Relaxed point defects in As4S3 (Pnma)

Each is one defect in a periodic cell, named by the atoms that it adds and removes. Nearby atoms may have rearranged, and its site needn't be the most stable one. Unless it was free, the lattice is the bulk crystal's, which may come from another functional.

One interstitial Cd atom (As32CdS24, charge +2), relaxed in r2SCAN+rVV10:
57
Lattice="0 -9.8903 -6.5659 0 9.8903 -6.5659 11.2392 0 -6.5659" pbc="T T T"
As 10.408 1.231 -17.703
S 7.868 -0.659 -16.172
As 6.464 -1.016 -14.502
As 6.778 -3.472 -14.26
As 9.107 2.628 -14.235
As 10.291 -2.359 -13.765
As 10.254 7.586 -13.812
S 2.417 -0.914 -13.431
S 9.053 -5.753 -12.91
S 8.775 0.921 -12.802
S 9.049 4.294 -12.73
As 2.062 -2.513 -11.905
As 4.718 -6.173 -11.747
S 11.106 -2.353 -11.7
As 5.025 1.304 -11.716
S 11.081 7.521 -11.733
As 4.727 3.8 -11.623
As 10.492 -6.143 -11.262
S 5.494 -2.536 -11.218
As 10.259 1.199 -11.173
As 10.471 3.713 -11.121
S 5.437 7.357 -11.11
As 7.689 7.468 -10.984
As 7.732 -2.409 -10.917
As 6.606 -7.315 -10.61
As 6.584 2.683 -10.384
S 3.542 0.586 -10.226
S 3.25 -5.761 -10.143
S 3.168 3.969 -10
S 7.931 -4.107 -9.465
S 7.734 -0.707 -9.455
S 7.947 5.816 -9.468
As 4.605 -2.607 -9.169
As 4.636 7.725 -9.081
As 3.548 -7.437 -8.677
As 3.43 2.119 -8.644
S 5.792 -7.339 -8.533
As 0.859 -1.207 -8.451
As 0.623 6.143 -8.475
As 0.747 -3.731 -8.392
S 5.657 2.552 -8.338
S 0.187 -7.598 -7.905
As 6.395 -3.759 -7.898
As 6.24 -1.242 -7.898
Cd 4.357 5.151 -7.876
S 0.104 2.436 -7.847
As 9.184 2.362 -7.717
S 2.345 -0.796 -6.857
S 2.213 -4.18 -6.784
S 1.98 5.568 -6.77
S 8.931 0.757 -6.163
As 0.98 -7.522 -5.833
As 0.896 2.32 -5.772
As 2.1 -2.455 -5.354
As 4.866 1.207 -5.205
S 3.417 0.743 -3.583
As 0.888 -1.23 -1.894

One interstitial Cd atom (As32CdS24), loosely relaxed in r2SCAN+rVV10:
57
Lattice="0 -9.8903 -6.5659 0 9.8903 -6.5659 11.2392 0 -6.5659" pbc="T T T"
As 10.366 1.251 -17.768
S 7.644 -0.531 -16.199
As 6.437 -1.47 -14.527
As 9.192 2.402 -14.28
As 10.142 -2.413 -13.72
S 2.487 -0.946 -13.374
S 9.099 4.12 -12.85
S 9.124 -5.58 -12.771
S 8.873 0.747 -12.791
S 10.841 7.844 -11.914
As 4.676 -6.217 -11.682
S 11.051 -2.449 -11.685
As 1.797 -2.301 -11.716
As 4.959 1.247 -11.713
As 4.683 3.756 -11.695
As 7.659 7.886 -11.348
As 10.588 -6.141 -11.197
As 10.344 1.105 -11.167
As 10.512 3.617 -11.208
As 7.469 -2.444 -11.112
S 5.185 -2.546 -10.948
As 6.602 -7.265 -10.538
As 6.568 2.679 -10.483
S 3.212 -5.858 -10.059
S 3.532 0.632 -10.121
S 3.179 4.017 -10.076
S 8.358 6.115 -10.142
S 7.943 -4.099 -9.689
S 7.702 -0.702 -9.736
As 4.866 7.01 -9.216
As 4.732 -2.599 -8.707
As 3.587 -7.558 -8.64
As 3.519 2.316 -8.646
S 5.815 -7.325 -8.457
As 0.647 -1.232 -8.453
As 0.541 -3.757 -8.445
S 5.742 2.545 -8.415
As 6.936 6.009 -8.372
As 0.771 6.057 -8.304
S 0.168 -7.463 -7.936
As 6.582 -1.202 -7.855
S 0.197 2.273 -7.897
As 6.756 -3.708 -7.816
As 9.174 2.643 -7.702
As 10.328 -2.168 -7.507
S 2.065 -4.249 -6.897
S 2.214 -0.859 -6.921
Cd 4.476 6.105 -6.673
S 1.823 5.639 -6.376
S 8.877 0.949 -6.263
As 0.986 -7.54 -5.866
As 0.962 2.22 -5.806
As 2.059 -2.544 -5.44
As 4.953 1.175 -5.153
S 5.476 -2.444 -5.098
S 3.552 0.62 -3.533
As 1.196 -1.368 -1.993

One interstitial Cd atom (As32CdS24, charge -2), loosely relaxed in r2SCAN+rVV10:
57
Lattice="0 -9.8903 -6.5659 0 9.8903 -6.5659 11.2392 0 -6.5659" pbc="T T T"
As 10.436 0.963 -17.726
As 11.226 3.197 -17.266
S 7.689 -0.685 -16.157
As 6.181 -1.18 -14.606
As 9.337 2.617 -14.248
As 10.094 -1.995 -14.09
S 2.468 -1.018 -13.497
S 8.674 -5.627 -13.187
S 8.826 0.961 -12.814
S 9.108 4.309 -12.794
Cd 11.072 -4.871 -12.74
As 1.144 1.864 -12.337
As 1.963 -2.636 -12.021
S 10.96 7.44 -12.048
As 4.931 3.714 -11.752
As 4.861 -6.096 -11.749
As 5.003 1.197 -11.717
S 10.963 -2.366 -11.63
S 5.414 7.427 -11.357
S 5.33 -2.519 -11.183
As 7.59 -2.495 -11.074
As 7.645 7.486 -11.051
As 10.136 1.263 -11.03
As 10.345 3.77 -11.013
As 6.687 -7.31 -10.584
As 6.685 2.515 -10.467
S 3.502 0.723 -10.151
S 3.417 4.115 -10.184
S 3.44 -5.669 -10.096
S 7.82 -4.173 -9.602
S 7.764 -0.787 -9.624
S 7.802 5.817 -9.58
As 4.526 7.384 -9.314
As 4.572 -2.513 -9.083
As 0.192 -3.323 -8.897
As 3.574 2.449 -8.701
As 0.894 6.083 -8.665
As 3.666 -7.35 -8.629
As 0.789 -1.002 -8.571
S 5.921 -7.32 -8.486
S 5.806 2.497 -8.422
As 6.361 -1.21 -7.961
As 6.273 6.194 -8.015
S 0.227 -7.456 -7.897
As 6.415 -3.731 -7.938
As 9.167 2.435 -7.759
As 10.395 -2.362 -7.647
S 0.336 2.436 -7.613
S 2.159 5.541 -6.886
S 2.318 -0.692 -6.842
S 2.331 -4.222 -6.544
S 8.893 0.742 -6.281
As 0.872 2.35 -5.451
As 2.034 -2.379 -5.36
As 4.918 1.272 -5.17
S 3.513 0.832 -3.511
As 1.12 -1.311 -2.137

One interstitial Cd atom (As32CdS24, charge -1, atomic moments summing to 0.5 μB), relaxed in r2SCAN+rVV10:
57
Lattice="0 -9.8903 -6.5659 0 9.8903 -6.5659 11.2392 0 -6.5659" pbc="T T T"
As 10.317 1.245 -17.885
S 7.785 -0.671 -16.099
As 6.357 -1.19 -14.476
As 9.311 2.474 -14.37
S 5.859 2.507 -14.347
As 10.204 -2.34 -13.855
As 10.211 7.409 -13.859
S 9.195 -5.674 -13.356
S 2.233 -0.888 -13.403
S 9.051 0.79 -12.902
S 9.165 4.177 -12.918
As 1.988 -2.582 -11.958
As 4.593 1.235 -11.86
S 10.982 -2.389 -11.769
As 4.535 3.741 -11.849
S 10.982 7.387 -11.77
As 4.571 -6.14 -11.51
As 10.44 -6.216 -11.35
As 10.516 1.19 -11.266
As 10.602 3.705 -11.273
S 5.375 -2.59 -11.218
S 5.379 7.502 -11.217
As 7.618 -2.551 -11.055
As 6.521 2.526 -11.027
As 7.622 7.568 -11.047
As 6.438 -7.326 -10.488
S 3.436 0.745 -9.963
S 3.371 4.156 -9.943
S 3.26 -5.761 -9.707
S 7.8 -0.8 -9.665
S 7.879 5.822 -9.663
S 7.859 -4.196 -9.549
As 4.623 -2.551 -9.121
As 4.618 7.424 -9.125
S 6.044 2.486 -8.764
As 3.757 2.448 -8.558
As 0.673 -3.695 -8.464
As 0.795 -1.172 -8.479
As 0.699 6.096 -8.487
As 3.644 -7.451 -8.25
As 9.63 2.429 -8.152
S 0.581 -7.539 -8.033
As 6.381 -1.211 -8.004
S 0.34 2.41 -7.98
As 6.443 6.174 -8.002
As 6.431 -3.74 -7.905
S 2.27 -0.801 -6.859
S 2.145 5.626 -6.866
S 2.102 -4.18 -6.833
S 9.017 0.77 -6.702
Cd 7.116 2.664 -6.419
As 1.094 2.38 -5.871
As 1.007 -7.534 -5.683
As 1.989 -2.478 -5.388
As 4.669 1.255 -4.973
S 3.371 0.765 -3.186
As 0.781 -1.27 -1.909

One interstitial Cd atom (As32CdS24, charge +1, atomic moments summing to 0.5 μB), loosely relaxed in r2SCAN+rVV10:
57
Lattice="0 -9.8903 -6.5659 0 9.8903 -6.5659 11.2392 0 -6.5659" pbc="T T T"
As 10.345 1.305 -17.739
S 7.965 -1.018 -16.208
As 6.496 -1.288 -14.566
As 9.18 2.562 -14.268
As 10.335 -2.297 -13.878
As 10.191 7.675 -13.822
S 2.269 -0.684 -13.566
S 9.217 -5.481 -12.848
S 8.942 0.876 -12.804
S 9.091 4.271 -12.821
As 2.027 -2.285 -12.005
As 4.821 1.205 -11.859
S 11.111 -2.39 -11.797
As 4.688 3.721 -11.755
S 11.028 7.72 -11.763
Cd 6.841 -5.475 -11.59
S 5.516 -2.469 -11.302
As 10.609 -6.071 -11.184
As 10.427 1.267 -11.2
As 10.567 3.795 -11.229
S 5.454 7.212 -11.183
As 7.74 -2.148 -11.046
As 7.694 7.13 -11.028
As 6.529 2.509 -10.615
S 3.313 -5.735 -10.282
S 3.388 0.64 -10.259
As 6.853 -7.858 -10.231
S 3.247 4.048 -10.091
S 8.024 -3.961 -9.657
S 7.735 -0.595 -9.469
S 7.869 5.52 -9.474
As 4.627 -2.578 -9.25
As 4.665 7.322 -9.104
As 3.541 -7.334 -8.726
As 3.492 2.281 -8.724
As 0.799 -3.641 -8.534
As 0.935 -1.121 -8.475
S 5.738 2.38 -8.532
S 5.769 -7.271 -8.358
As 0.631 6.261 -8.434
As 6.459 -3.753 -8.043
S 0.128 -7.423 -7.932
As 6.252 -1.24 -7.936
S 0.178 2.459 -7.935
As 6.443 6.086 -7.885
As 9.148 2.619 -7.729
S 2.215 -4.19 -6.909
S 2.406 -0.809 -6.838
S 2.086 5.836 -6.814
S 8.805 1.017 -6.2
As 0.964 -7.524 -5.86
As 1.008 2.419 -5.87
As 4.376 3.528 -5.598
As 2.114 -2.521 -5.405
As 4.992 1.189 -5.049
S 3.469 0.749 -3.5
As 0.76 -1.118 -2
